Relaxed structures: amorphous SiO2/HfO2 with an oxide layer of 75% Pr and 25% Be

Each slab has the added oxide between SiO2 below and HfO2 above. Learned potentials melted, quenched and relaxed it. DFT then relaxed only its middle, for up to 12 steps.

A slab (Be2Hf24O107Pr6Si24), relaxed in r2SCAN:
163
Lattice="10.5 0 0 0 10.5 0 0 0 29" pbc="T T F"
O 4.412 6.795 5.262
O 7.144 5.593 5.363
O 6.762 8.245 5.401
O 9.366 8.758 5.41
O 7.743 0.365 5.596
O 1.712 7.989 5.592
O 9.973 4.476 5.844
O 1.966 5.513 5.798
Si 6.051 6.814 5.777
Si 2.872 6.86 5.982
Si 7.913 9.271 5.99
O 7.751 3.126 6.141
Si 8.308 4.665 6.167
Si 0.274 8.526 6.23
O 5.55 1.588 6.271
Si 7.18 1.645 6.471
Si 0.908 4.649 6.704
O 0.64 10.018 6.721
O 3.124 0.401 6.822
O 1.903 3.441 7.227
Si 4.538 0.977 7.389
O 5.881 6.712 7.389
O 10.245 7.582 7.429
O 8.402 5.485 7.564
O 3.268 7.054 7.56
O 7.734 9.245 7.639
Si 1.796 0.036 7.692
O 4.245 4.676 7.764
O 7.498 1.3 8.049
O 0.429 5.288 8.136
Si 4.544 6.226 8.147
Si 3.195 3.532 8.239
Si 9.655 6.299 8.214
O 5.365 10.351 8.24
O 4.045 2.17 8.347
O 1.057 1.199 8.586
Si 6.973 10.341 8.598
O 2.264 9.379 8.738
O 4.483 6.366 9.739
O 9.238 6.691 9.717
O 3.044 4.044 9.817
Si 0.393 0.794 10.014
O 9.749 10.124 9.969
O 7.12 10.003 10.123
Si 2.456 9.268 10.356
Si 4.158 4.991 10.586
O 10.304 2.107 10.68
O 5.627 4.31 10.681
O 7.916 3.159 10.909
O 1.581 0.095 10.965
O 1.732 7.968 10.981
O 3.913 9.492 11.004
Si 8.473 9.885 10.988
Si 8.896 6.842 11.289
Si 6.953 4.266 11.619
O 8.425 8.389 11.601
Si 9.027 2.25 11.683
O 7.741 5.765 11.736
O 8.456 0.691 11.954
O 3.62 5.449 12.018
O 10.239 6.688 12.194
Si 0.996 7.711 12.452
Si 4.424 9.449 12.59
Be 1.381 10.415 12.677
O 4.546 7.848 12.936
O 5.702 10.298 12.949
O 0.519 9.154 12.998
O 9.342 2.852 13.076
O 6.521 3.866 13.105
Si 3.641 6.52 13.247
O 1.457 1.301 13.398
O 2.083 6.979 13.419
O 3.085 10.015 13.448
Pr 6.7 1.51 14.212
Si 2.7 0.862 14.402
O 3.953 1.853 14.542
O 4.292 5.772 14.513
Pr 6.865 5.572 14.766
O 8.825 0.711 14.892
Pr 10.404 2.297 15.002
O 8.893 4.481 15.005
O 0.073 7.265 15.63
Pr 9.155 9.154 15.661
O 1.856 0.645 15.773
Pr 3.848 3.838 15.798
O 6.956 7.84 15.826
O 6.203 3.756 15.917
O 6.467 0.072 16.034
O 1.231 4.161 15.953
Hf 10.13 5.456 16.083
Be 6.126 9.109 16.235
O 8.368 5.793 17.388
O 8.107 2.154 17.65
O 3.079 5.349 17.59
Pr 1.744 7.528 17.61
O 2.993 9.425 17.648
O 0.241 9.501 17.553
O 0.344 2.221 17.727
O 2.932 2.335 17.674
O 5.589 8.958 17.709
O 5.773 5.687 17.785
O 8.142 9.208 17.782
Hf 1.758 0.514 17.932
O 5.588 2.175 17.88
Hf 6.856 3.83 17.961
O 0.393 5.54 17.97
Hf 6.914 0.513 18.058
Hf 6.961 7.378 18.072
Hf 1.662 3.891 18.206
Hf 9.508 2.183 19.269
Hf 4.314 5.677 19.288
Hf 4.251 9.188 19.276
Hf 9.601 9.246 19.292
Hf 4.232 2.205 19.369
O 8.389 4 19.363
Hf 9.486 5.732 19.376
O 3.245 7.405 19.383
O 3.121 0.505 19.524
O 8.399 0.471 19.531
O 8.377 7.408 19.515
O 0.452 0.443 19.695
O 5.671 0.355 19.706
O 3.12 3.943 19.677
O 5.69 3.941 19.714
O 0.392 7.542 19.668
O 0.394 3.857 19.807
O 5.725 7.42 19.756
O 4.538 2.19 21.429
O 9.792 2.188 21.405
O 4.537 5.689 21.428
O 9.791 5.687 21.405
O 4.537 9.188 21.429
O 9.791 9.188 21.405
O 1.82 2.182 21.614
O 7.065 2.191 21.612
O 1.819 5.684 21.611
O 7.064 5.688 21.613
O 1.82 9.184 21.614
O 7.063 9.189 21.615
Hf 0.706 0.433 21.893
Hf 5.95 0.44 21.91
Hf 0.706 3.933 21.89
Hf 5.95 3.939 21.911
Hf 0.705 7.434 21.89
Hf 5.95 7.438 21.91
Hf 3.285 2.182 23.012
Hf 8.542 2.188 22.992
Hf 3.284 5.683 23.01
Hf 8.542 5.687 22.992
Hf 3.286 9.183 23.012
Hf 8.541 9.187 22.992
O 2.137 0.433 23.433
O 4.581 0.437 23.384
O 7.394 0.441 23.427
O 9.833 0.438 23.36
O 2.138 3.933 23.428
O 4.581 3.937 23.386
O 7.396 3.94 23.428
O 9.836 3.935 23.361
O 2.138 7.432 23.428
O 4.581 7.434 23.385
O 7.396 7.438 23.427
O 9.835 7.438 23.359

A slab (Be2Hf24O107Pr6Si24), relaxed in r2SCAN:
163
Lattice="10.5 0 0 0 10.5 0 0 0 29" pbc="T T F"
O 4.008 6.889 5.267
O 0.987 2.714 5.405
O 1.86 5.415 5.393
O 1.375 8.033 5.451
O 0.278 0.039 5.598
O 5.607 4.732 5.637
O 6.736 7.254 5.652
O 9.162 8.438 5.805
Si 2.464 6.873 5.864
O 5.872 1.86 5.988
Si 0.933 4.253 6.027
Si 5.41 6.345 5.961
O 9.908 4.815 6.132
Si 0.179 8.973 6.104
Si 1.073 1.298 6.257
O 6.916 9.828 6.25
Si 7.649 8.38 6.443
O 2.594 0.757 6.478
Si 6.163 3.413 6.455
O 7.766 3.491 6.473
Si 6.219 0.589 6.985
Si 8.824 4.387 7.273
O 2.664 7.051 7.484
O 1.383 4.031 7.556
O 5.21 6.527 7.56
O 4.829 0.07 7.681
O 0.377 8.959 7.702
O 0.527 1.597 7.787
Si 3.307 0.58 7.933
O 5.564 3.476 7.955
O 8.032 5.595 7.952
O 7.292 1.156 8.097
O 7.77 8.082 8.053
Si 3.836 6.4 8.411
Si 0.557 3.048 8.535
O 9.531 3.603 8.513
O 3.46 4.846 8.533
O 3.392 2.081 8.555
Si 4.21 3.451 8.819
O 2.446 10.055 8.895
Si 7.925 6.767 9.002
Si 0.94 9.488 9.159
Si 7.509 0.999 9.691
O 9.318 6.691 9.798
O 4.174 7.152 9.826
O 6.701 6.464 10.027
O 0.191 0.135 10.053
O 0.819 2.722 10.091
O 0.817 8.263 10.209
O 7.669 9.963 10.167
O 6.137 1.527 10.313
O 8.767 1.812 10.305
O 4.541 3.554 10.394
Si 10.317 1.56 10.706
Si 5.446 7.059 10.869
Si 10.124 7.434 10.985
Si 5.534 2.649 11.277
O 6.111 8.394 11.545
Si 7.555 9.174 11.569
O 8.927 8.322 11.707
O 6.756 3.602 11.798
O 4.834 6.203 12.117
O 0.354 6.529 12.067
O 0.012 1.648 12.317
O 4.798 1.923 12.476
O 7.526 10.169 12.85
O 9.062 3.919 13.216
Si 7.435 3.974 13.198
Be 10.223 2.84 13.292
Si 5.127 5.692 13.648
O 6.779 5.417 13.715
O 2.626 9.049 13.651
Pr 1.688 6.988 13.779
O 4.349 4.303 13.989
Pr 1.034 0.19 14.107
Hf 5.017 2.264 14.409
O 7.027 2.986 14.434
O 0.018 8.502 14.46
Si 7.402 10.228 14.463
O 0.472 2.76 14.662
O 4.736 6.84 14.743
O 5.965 0.42 14.838
O 3.224 1.312 14.798
O 8.747 0.439 15.079
O 7.306 8.741 15.171
Pr 4.045 9.513 15.315
Pr 9.131 4.002 15.704
O 1.414 5.721 15.835
O 8.65 6.315 15.814
Hf 9.228 8.168 15.848
Pr 2.404 3.273 16.117
O 1.802 9.892 16.245
O 4.806 2.922 16.312
Pr 6.356 6.458 16.605
Be 8.795 0.593 16.668
O 8.677 9.597 17.297
O 10.042 1.276 17.448
O 4.951 8.513 17.435
O 7.534 1.266 17.484
O 7.578 4.33 17.477
O 10.487 7.897 17.553
O 10.169 4.54 17.682
Hf 0.988 6.039 17.742
O 5.156 0.89 17.844
O 5.121 4.887 17.828
Hf 1.113 0.026 17.927
Hf 6.06 2.951 17.883
O 2.314 1.617 18.025
Hf 6.585 9.853 18.079
O 2.251 4.394 18.17
O 7.402 7.739 18.317
O 2.578 6.787 18.816
Hf 9.111 8.338 19.14
O 2.604 9.799 19.145
Hf 3.792 1.024 19.233
Hf 8.848 1.301 19.244
Hf 8.912 4.443 19.223
Hf 3.795 4.96 19.232
Hf 3.926 8.211 19.216
O 7.545 2.874 19.523
O 4.689 2.96 19.561
O 9.941 6.385 19.616
O 7.752 10.067 19.643
O 10.329 10.051 19.608
O 10.114 2.924 19.756
O 4.982 6.573 19.804
O 5.119 9.864 19.761
O 3.796 1.211 21.37
O 9.047 1.214 21.359
O 3.796 4.71 21.37
O 9.05 4.716 21.356
O 3.792 8.218 21.371
O 9.046 8.225 21.356
O 1.078 1.215 21.562
O 6.324 1.212 21.564
O 1.079 4.712 21.558
O 6.324 4.715 21.556
O 1.076 8.217 21.563
O 6.322 8.215 21.558
Hf 10.464 2.963 21.841
Hf 10.465 6.464 21.84
Hf 10.462 9.967 21.844
Hf 5.211 2.963 21.851
Hf 5.21 6.464 21.851
Hf 5.208 9.964 21.854
Hf 7.802 1.213 22.947
Hf 7.801 4.715 22.941
Hf 7.799 8.215 22.942
Hf 2.548 1.212 22.956
Hf 2.547 4.71 22.954
Hf 2.546 8.214 22.957
O 3.844 2.959 23.326
O 9.095 2.966 23.312
O 3.845 6.462 23.327
O 9.097 6.467 23.309
O 3.844 9.963 23.332
O 9.095 9.967 23.319
O 1.4 2.964 23.378
O 6.655 2.967 23.372
O 1.403 6.461 23.372
O 6.656 6.466 23.37
O 1.4 9.965 23.377
O 6.654 9.962 23.375

A slab (Be2Hf24O107Pr6Si24), relaxed in r2SCAN:
163
Lattice="10.5 0 0 0 10.5 0 0 0 29" pbc="T T F"
O 7.545 0.778 5.211
O 10.329 0.141 5.327
O 1.851 8.677 5.439
O 4.796 1.503 5.555
O 2.276 0.732 5.705
O 6.737 3.185 5.723
O 2.401 5.958 5.657
Si 8.825 0.057 5.94
O 4.416 7.71 5.94
O 8.548 8.969 5.934
Si 6.364 1.635 5.968
Si 1.202 10.078 6.032
O 6.147 5.694 6.135
Si 2.773 7.508 6.092
O 2.776 3.269 6.215
Si 3.366 1.736 6.322
Si 2.027 4.667 6.625
O 0.393 4.509 6.671
Si 6.69 4.343 6.835
O 9.346 6.672 6.876
Si 5.548 6.995 6.896
Si 8.456 7.984 7.2
O 8.212 4.478 7.378
O 6.854 7.806 7.409
O 8.913 0.657 7.472
Si 9.656 5.201 7.487
O 6.475 1.238 7.55
O 0.888 9.844 7.623
O 2.497 7.604 7.692
O 3.584 1.217 7.838
O 5.593 3.934 7.978
O 2.55 5.073 8.113
O 4.798 6.534 8.257
Si 7.773 1.135 8.534
O 9.142 8.653 8.505
Si 3.217 6.475 8.603
Si 0.05 9.358 8.925
O 10.115 5.268 9.034
O 7.646 2.579 9.246
Si 3.664 1.062 9.429
Si 6.069 3.108 9.362
O 7.391 0.004 9.621
O 3.476 9.955 9.623
O 5.01 1.937 9.82
O 1.128 8.539 9.845
O 3.253 7.188 10.076
O 10.161 10.481 10.056
O 0.276 3.125 10.323
Si 2.652 8.728 10.41
O 2.563 1.722 10.474
Si 10.329 4.671 10.475
O 6.24 4.145 10.577
O 1.008 5.557 11.118
Si 7.28 9.93 11.175
Si 1.344 2.432 11.32
O 8.906 4.861 11.251
O 7.749 8.4 11.345
Si 9.999 0.09 11.691
Si 7.324 4.521 11.743
O 5.764 9.984 11.732
O 8.422 0.408 11.949
O 3.014 8.973 11.937
O 0.555 1.258 12.117
Pr 5.09 7.517 12.127
O 1.932 3.55 12.331
O 6.845 5.949 12.261
Si 1.897 5.249 12.527
O 3.412 5.758 12.639
O 10.405 9.329 12.685
Pr 9 6.978 12.761
O 7.539 3.45 12.894
Pr 4.016 0.634 12.97
O 0.807 5.98 13.513
Be 7.128 2.186 13.667
O 5.784 1.558 13.876
O 5.286 7.462 14.335
O 8.685 8.676 14.435
Si 10.205 9.278 14.383
O 2.396 1.856 14.541
O 10.427 2.954 14.489
Be 9.715 1.583 14.73
O 8.08 6.023 14.726
O 8.221 1.888 14.77
O 2.285 4.5 14.906
O 10.404 0.23 15.029
O 3.896 10.168 14.983
Si 1.461 3.106 15.06
Pr 4.748 5.141 15.113
O 0.656 8.188 15.09
Hf 8.422 4.038 15.331
O 6.493 3.724 15.602
Hf 1.302 6.295 15.574
O 10.168 5.117 15.973
O 3.221 6.847 15.971
Hf 7.61 7.656 15.966
Hf 4.517 8.469 15.979
O 6.384 9.258 16.116
Hf 2.625 0.816 16.323
Pr 6.428 1.15 16.267
O 1.336 2.814 16.669
O 6.093 6.494 16.782
O 2.943 9.403 17.026
O 4.114 1.773 17.076
O 8.668 3.478 17.268
O 8.94 8.073 17.305
O 8.472 0.468 17.482
O 4.241 4.585 17.516
O 1.113 0.46 17.733
O 1.326 5.705 17.672
Hf 0.015 4.1 17.766
Hf 9.931 9.738 17.89
O 4.816 8.163 18.19
Hf 5.014 6.109 18.464
O 0.956 8.301 18.612
O 6.139 1.814 18.667
Hf 4.617 3.034 18.771
Hf 3.024 8.692 18.829
O 10.451 2.602 19.107
Pr 8.29 1.926 19.303
O 2.822 2.647 19.441
Hf 1.026 6.533 19.42
Hf 1.368 1.354 19.544
O 3.053 6.636 19.504
O 5.903 4.745 19.597
O 10.092 5.148 19.616
O 2.847 10.335 19.838
O 9.935 10.445 19.768
O 1.132 3.37 21.402
O 4.633 3.369 21.399
O 8.136 3.371 21.397
O 1.125 8.621 21.394
O 4.634 8.62 21.394
O 8.144 8.621 21.394
O 1.132 0.648 21.589
O 4.633 0.645 21.59
O 8.135 0.648 21.586
O 1.131 5.896 21.59
O 4.632 5.894 21.591
O 8.133 5.897 21.586
Hf 2.88 4.78 21.884
Hf 6.383 4.781 21.881
Hf 9.881 4.779 21.882
Hf 2.88 10.034 21.878
Hf 6.386 10.032 21.876
Hf 9.883 10.029 21.88
Hf 1.132 2.114 22.984
Hf 4.634 2.116 22.981
Hf 8.135 2.115 22.979
Hf 1.13 7.368 22.979
Hf 4.633 7.367 22.978
Hf 8.135 7.367 22.977
O 2.879 8.66 23.346
O 6.385 8.66 23.346
O 2.883 0.968 23.405
O 6.384 0.967 23.404
O 9.883 0.964 23.407
O 2.883 3.41 23.357
O 6.385 3.409 23.352
O 9.879 3.407 23.356
O 2.881 6.221 23.406
O 6.383 6.219 23.405
O 9.88 6.215 23.406
O 9.884 8.659 23.357

A slab (Be2Hf24O107Pr6Si24), relaxed in r2SCAN:
163
Lattice="10.5 0 0 0 10.5 0 0 0 29" pbc="T T F"
O 3.939 5.173 5.303
O 6.318 6.711 5.28
O 1.421 1.264 5.534
O 8.316 8.392 5.459
O 9.181 1.003 5.6
O 1.202 4.577 5.598
O 3.978 0.631 5.735
O 0.269 9.429 5.735
O 8.992 4.563 5.797
O 10.44 6.802 5.806
O 5.67 9.144 5.767
O 6.534 1.057 5.959
Si 5.37 5.598 5.972
Si 6.825 8.054 6.041
Si 0.126 0.5 6.117
O 6.305 4.277 6.128
Si 2.709 4.539 6.191
Si 9.786 8.22 6.165
Si 10.389 5.257 6.279
Si 5.329 0.082 6.409
Si 2.78 1.459 6.403
O 3.137 3.019 6.488
Si 7.97 1.132 6.682
Si 7.769 4.099 6.786
O 8.038 2.604 7.317
O 4.993 6.322 7.372
O 2.613 5.385 7.575
O 0.086 0.824 7.73
O 7.034 8.044 7.67
O 9.595 8.329 7.78
O 8.042 10.459 7.793
O 2.591 0.856 7.904
O 10.423 5.112 7.914
O 5.168 0.045 8.032
O 7.86 4.992 8.136
Si 3.793 6.082 8.415
Si 8.206 8.943 8.359
Si 1.27 0.757 8.831
O 4.299 4.548 8.997
Si 9.235 4.966 9.006
Si 4.907 0.585 9.625
O 3.908 6.935 9.747
O 1.226 9.924 9.727
O 0.975 1.94 9.821
O 9.847 3.818 9.929
O 8.983 6.223 10
O 8.256 9.018 9.951
O 4.142 2.105 10.065
O 6.358 0.83 10.274
Si 3.769 3.722 10.261
O 4.207 9.846 10.43
O 2.167 3.945 10.613
Si 0.7 3.246 10.655
O 6.433 6.256 10.753
Si 4.841 6.291 10.999
O 8.257 2.176 11.312
Si 7.977 6.232 11.273
Si 1.225 9.87 11.372
O 4.39 4.764 11.455
Si 8.644 9.068 11.524
Si 7.045 1.147 11.716
O 2.27 8.684 11.799
O 10.208 9.374 11.823
Si 3.88 9.007 11.859
O 1.721 0.686 12.076
O 8.302 4.861 12.093
O 4.476 7.44 12.078
O 8.271 7.59 12.108
O 0.057 3.254 12.169
O 7.71 10.205 12.227
Si 8.887 3.323 12.259
O 6.121 1.809 12.835
O 4.452 9.84 13.073
Pr 3.475 1.583 13.436
O 8.54 2.961 13.783
O 2.77 3.808 14.248
Pr 3.788 6.049 14.493
Be 8.261 4.347 14.551
O 5.856 7.003 14.711
O 1.754 0.9 14.929
O 6.75 4.468 14.857
Hf 6.675 2.281 14.987
Pr 6.452 9.259 14.973
Pr 0.681 3.069 15.078
Pr 0.672 9.225 15.149
O 5.051 1.185 15.175
O 2.633 7.801 15.224
O 7.912 0.807 15.279
O 8.74 8.277 15.359
O 9.386 4.645 15.451
Be 6.597 5.931 15.5
O 7.279 2.691 16.949
O 7.27 6.16 16.891
Pr 3.321 0.919 16.987
O 1.913 2.973 17.032
O 4.512 6.026 16.999
O 4.687 9.294 16.953
O 9.819 2.563 17.123
O 1.936 9.451 17.059
O 9.896 9.79 17.131
O 4.601 2.963 17.206
O 2.026 6.012 17.17
O 7.277 9.626 17.178
Hf 8.47 0.889 17.405
Hf 8.628 4.472 17.403
O 9.765 6.232 17.399
Hf 3.161 7.83 17.355
Hf 8.567 7.918 17.358
Hf 3.215 4.414 17.711
Hf 5.896 6.165 18.64
Hf 0.65 2.615 18.729
Hf 5.916 2.678 18.696
Hf 5.844 9.612 18.676
Hf 0.68 9.687 18.745
O 1.747 0.937 18.796
O 7.048 0.952 18.821
O 7.047 4.446 18.79
Hf 0.697 6.164 18.771
O 7.031 7.826 18.839
O 1.824 7.878 18.933
O 4.581 0.846 19.072
O 9.761 4.342 19.107
O 4.479 7.84 19.084
O 9.777 8.045 19.138
O 9.725 0.911 19.15
O 1.802 4.374 19.151
O 4.538 4.49 19.234
O 0.407 2.651 20.82
O 5.658 2.652 20.823
O 0.408 6.161 20.818
O 5.658 6.157 20.822
O 0.409 9.659 20.82
O 5.658 9.658 20.822
O 3.13 2.662 21.016
O 8.38 2.663 21.016
O 3.131 6.161 21.017
O 8.379 6.161 21.015
O 3.13 9.66 21.015
O 8.382 9.66 21.015
Hf 4.246 0.911 21.305
Hf 9.496 0.911 21.303
Hf 4.245 4.412 21.309
Hf 9.493 4.413 21.305
Hf 4.245 7.912 21.306
Hf 9.496 7.911 21.303
Hf 1.66 2.658 22.405
Hf 6.91 2.659 22.407
Hf 1.659 6.16 22.404
Hf 6.91 6.16 22.407
Hf 1.66 9.659 22.404
Hf 6.912 9.659 22.406
O 0.366 0.911 22.776
O 2.807 0.91 22.829
O 5.617 0.911 22.778
O 8.058 0.91 22.829
O 0.367 4.412 22.774
O 2.807 4.41 22.832
O 5.617 4.41 22.78
O 8.058 4.412 22.832
O 0.366 7.912 22.776
O 2.807 7.91 22.83
O 5.617 7.914 22.778
O 8.059 7.909 22.831

A slab (Be2Hf24O107Pr6Si24), relaxed in r2SCAN:
163
Lattice="10.5 0 0 0 10.5 0 0 0 29" pbc="T T F"
O 1.486 5.811 5.231
O 1.448 0.438 5.524
O 2.027 2.975 5.486
O 0.643 8.482 5.587
O 9.312 0.175 5.905
O 3.98 1.221 5.902
Si 1.259 4.335 5.944
O 10.128 4.132 5.983
O 6.756 0.891 6.067
Si 1.515 7.2 6.14
O 5.111 9.277 6.148
Si 0.287 9.986 6.146
Si 2.407 1.551 6.22
O 3.102 7.544 6.353
Si 5.26 0.381 6.473
Si 8.188 0.898 6.879
Si 4.492 8.036 7.031
O 8.543 2.497 7.206
Si 9.067 4.085 7.239
O 7.865 5.227 7.16
O 5.612 6.841 7.227
O 1.867 4.511 7.447
O 0.76 6.857 7.546
O 0.387 9.993 7.769
O 2.063 1.444 7.85
Si 6.961 6.324 8.025
O 5.217 0.581 8.073
O 8.077 10.421 8.225
Si 0.943 5.465 8.367
O 10.018 4.666 8.49
O 7.754 7.709 8.458
O 4.125 8.691 8.488
Si 0.948 0.635 8.771
Si 7.758 9.145 9.116
Si 4.861 9.972 9.181
O 10.351 1.61 9.421
O 6.625 5.617 9.403
O 1.655 5.462 9.789
O 6.287 9.353 9.805
O 1.616 10.41 10.081
O 2.02 7.83 10.29
O 8.739 9.301 10.385
O 4.369 0.223 10.531
O 4.161 6.324 10.684
Si 2.602 6.368 10.733
Si 9.954 2.131 10.917
O 8.323 2.017 11.121
Si 1.586 9.116 11.086
O 0.073 3.546 11.283
Pr 6.316 6.154 11.573
O 8.887 6.89 11.558
Si 9.185 8.444 11.684
O 3.648 3.668 11.931
O 0.234 8.798 11.893
Pr 2.836 1.622 12.007
O 0.099 1.055 12.053
Pr 6.239 10.453 12.143
O 7.677 4.344 12.333
O 2.156 5.897 12.299
O 2.594 9.448 12.29
Si 7.817 2.767 12.536
Pr 9.886 5.135 12.814
Si 3.409 4.921 12.899
O 8.296 9.099 12.924
O 6.644 1.903 13.109
O 5.137 8.597 13.084
O 4.712 5.716 13.383
Si 3.734 9.327 13.438
O 4.189 0.39 13.474
O 9.176 2.664 13.483
Si 10.373 1.539 13.645
O 1.32 2.206 13.923
O 7.282 6.925 13.899
O 2.756 4.315 14.291
Si 8.292 8.098 14.322
O 9.844 7.581 14.447
O 3.091 8.418 14.614
O 9.977 0.472 14.763
Be 1.479 3.451 14.91
O 0.112 4.279 15.039
Pr 5.349 7.147 15.231
O 4.944 3.041 15.309
Hf 1.187 7.932 15.325
O 7.643 8.901 15.563
Si 3.732 3.963 15.676
O 8.151 5.067 15.884
Be 9.476 0.968 16.136
Si 9.39 4.058 16.081
O 8.985 2.466 16.2
O 4.019 5.494 16.168
O 2.36 3.188 16.276
O 1.575 6.414 16.336
Pr 6.589 2.242 16.611
O 1.322 9.271 16.641
O 6.155 0.068 17.364
O 9.081 0.183 17.449
O 6.537 7.286 17.482
O 9.746 4.497 17.625
O 3.917 7.645 17.729
Hf 7.611 9.15 17.667
O 9.11 7.572 17.784
O 4.157 3.798 17.867
O 6.875 4.08 17.935
Hf 2.8 5.793 17.898
O 3.43 0.487 17.979
Hf 7.93 5.777 17.97
Hf 2.669 2.405 18.23
Hf 2.51 9.11 18.258
O 0.754 1.954 18.625
O 1.602 7.196 18.839
O 1.742 4.293 18.868
Hf 5.155 0.358 19.237
O 6.158 2.054 19.175
Hf 9.966 0.527 19.3
Hf 5.282 7.427 19.334
Hf 10.383 3.835 19.381
Hf 5.455 3.979 19.396
Hf 10.283 7.701 19.391
O 6.372 9.153 19.383
O 0.901 9.575 19.366
O 6.55 5.842 19.609
O 3.954 5.772 19.716
O 9.332 5.745 19.752
O 8.92 9.287 19.786
O 3.733 2.264 19.906
O 9.089 2.298 19.871
O 3.838 9.176 19.871
O 5.014 0.504 21.49
O 10.261 0.514 21.478
O 5.018 4.007 21.487
O 10.262 4.011 21.481
O 5.018 7.499 21.493
O 10.265 7.508 21.482
O 2.487 0.5 21.674
O 7.733 0.514 21.682
O 2.487 3.999 21.676
O 7.735 4.016 21.686
O 2.491 7.498 21.681
O 7.736 7.511 21.685
Hf 3.603 2.251 21.967
Hf 8.849 2.264 21.966
Hf 3.605 5.747 21.971
Hf 8.851 5.763 21.971
Hf 3.604 9.251 21.972
Hf 8.848 9.263 21.965
Hf 1.014 0.502 23.062
Hf 6.265 0.509 23.075
Hf 1.015 4 23.065
Hf 6.264 4.01 23.077
Hf 1.016 7.5 23.066
Hf 6.266 7.507 23.08
O 4.971 2.259 23.444
O 10.221 2.259 23.438
O 10.219 5.758 23.444
O 10.218 9.263 23.436
O 2.163 2.248 23.488
O 7.414 2.261 23.497
O 2.16 5.747 23.489
O 4.968 5.751 23.453
O 7.413 5.763 23.503
O 2.159 9.249 23.489
O 4.967 9.256 23.451
O 7.41 9.261 23.494

A slab (Be2Hf24O107Pr6Si24), relaxed in r2SCAN:
163
Lattice="10.5 0 0 0 10.5 0 0 0 29" pbc="T T F"
O 1.109 0.936 5.345
O 3.78 10.468 5.266
O 6.567 9.819 5.525
O 9.047 0.356 5.556
O 8.426 7.992 5.684
Si 2.573 0.771 6.026
Si 8.095 9.594 6.057
Si 10.237 1.318 6.18
O 10.096 2.97 6.19
O 6.473 6.124 6.182
Si 5.128 10.182 6.19
O 3.135 2.263 6.364
O 8.878 5.301 6.429
Si 7.968 6.648 6.539
O 5.051 3.951 6.71
O 5.435 1.147 6.872
O 4.681 8.892 7.076
Si 4.541 2.48 7.161
Si 9.962 4.317 7.153
Si 5.628 5.337 7.333
O 0.673 5.413 7.432
O 2.347 10.496 7.462
O 10.433 0.871 7.735
O 8.275 9.634 7.67
O 4.578 6.407 7.94
O 2.32 7.533 7.851
O 7.896 7.128 8.108
Si 3.906 7.888 8.089
Si 0.96 6.769 8.326
O 10.276 7.886 8.314
O 6.603 4.826 8.531
Si 1.273 0.52 8.566
O 9.624 3.639 8.599
Si 8.754 8.41 8.622
O 4.354 2.448 8.767
O 1.818 1.835 9.306
O 4.132 8.649 9.505
Si 3.093 2.772 9.727
O 2.672 4.334 9.667
O 0.9 9.969 9.789
O 1.143 6.447 9.877
Si 6.727 4.36 10.113
Si 9.576 3.733 10.208
O 8.906 8.869 10.168
O 6.341 2.81 10.514
O 8.269 4.606 10.555
O 9.39 2.215 10.68
Si 1.702 5.191 10.694
O 5.39 0.217 10.83
Si 4.766 9.194 10.907
Si 10.314 9.279 10.903
O 0.396 4.255 10.972
O 5.834 5.353 11.046
O 3.383 2.35 11.226
O 5.771 8.023 11.389
Si 6.096 1.538 11.569
O 10.034 0.093 11.863
O 0.569 8.353 11.949
O 7.551 0.913 11.991
Si 9.067 1.386 12.01
O 2.484 5.613 12.011
O 3.575 9.257 11.987
Pr 2.068 0.485 12.074
Si 6.066 6.592 12.117
O 7.594 6.737 12.575
O 5.492 2.089 12.955
Pr 3.793 3.873 13.011
O 9.563 2.167 13.326
O 5.059 6.217 13.328
Pr 3.044 7.546 13.569
Be 0.341 8.398 13.619
O 2.601 1.809 13.803
Si 8.368 6.94 13.994
O 9.233 8.358 14.021
O 1.557 9.721 13.988
O 9.344 5.692 14.148
O 1.01 7.188 14.481
O 2.325 4.643 14.8
Si 9.501 2.106 14.979
O 4.854 4.089 15.086
Hf 0.514 5.37 15.185
O 7.248 7.026 15.19
Hf 2.13 0.696 15.371
O 8.065 1.418 15.369
O 4.322 10.45 15.432
O 0.109 1.018 15.498
Pr 5.735 1.956 15.461
O 9.814 3.567 15.557
O 4.248 7.708 15.691
Be 3.358 4.048 15.871
Hf 5.813 5.756 15.94
Pr 8.837 9.674 15.954
O 7.199 4.403 16.321
O 3.075 2.475 16.361
Si 3.949 9.153 16.392
O 2.352 9.516 16.64
O 0.199 5.413 17.145
O 3.786 4.845 17.203
Hf 8.825 4.21 17.485
O 7.418 9.437 17.727
O 10.201 9.374 17.707
O 5.479 2.235 17.788
O 5.817 6.238 17.934
O 4.512 9.253 17.892
O 9.572 2.444 17.98
Hf 3.499 2.803 18.317
O 8.799 6.029 18.517
O 2.177 1.326 18.718
Hf 3.899 5.903 18.908
O 2.182 6.931 18.859
O 1.974 3.986 18.986
Pr 1.726 9.405 18.992
O 7.412 3.973 19.136
Hf 0.401 5.951 19.153
Hf 8.925 9.429 19.236
Hf 0.524 2.399 19.316
Hf 5.94 9.388 19.264
Hf 6.558 2.148 19.462
Hf 7.081 6.07 19.494
O 7.54 0.464 19.645
O 4.615 4.167 19.775
O 10.248 7.798 19.839
O 7.498 8.005 19.802
O 10.259 0.505 19.863
O 4.965 0.698 19.869
O 10.102 4.204 19.87
O 4.85 7.546 19.871
O 0.884 2.408 21.464
O 6.137 2.409 21.469
O 0.887 5.904 21.462
O 6.136 5.91 21.47
O 0.886 9.405 21.463
O 6.139 9.405 21.468
O 3.611 2.411 21.666
O 8.857 2.409 21.657
O 3.609 5.912 21.664
O 8.859 5.912 21.657
O 3.609 9.413 21.666
O 8.861 9.409 21.658
Hf 9.974 0.661 21.945
Hf 9.973 4.16 21.943
Hf 9.975 7.66 21.944
Hf 4.725 0.661 21.957
Hf 4.725 4.163 21.954
Hf 4.723 7.663 21.956
Hf 2.138 2.41 23.05
Hf 2.137 5.908 23.05
Hf 7.391 2.408 23.051
Hf 7.392 5.91 23.051
Hf 2.136 9.409 23.051
Hf 7.393 9.407 23.051
O 0.845 0.66 23.419
O 6.099 0.659 23.426
O 0.844 4.16 23.418
O 6.097 4.162 23.427
O 0.843 7.66 23.419
O 6.097 7.665 23.426
O 3.284 0.661 23.481
O 8.54 0.659 23.473
O 3.285 4.16 23.478
O 8.538 4.16 23.47
O 3.283 7.66 23.479
O 8.54 7.658 23.474
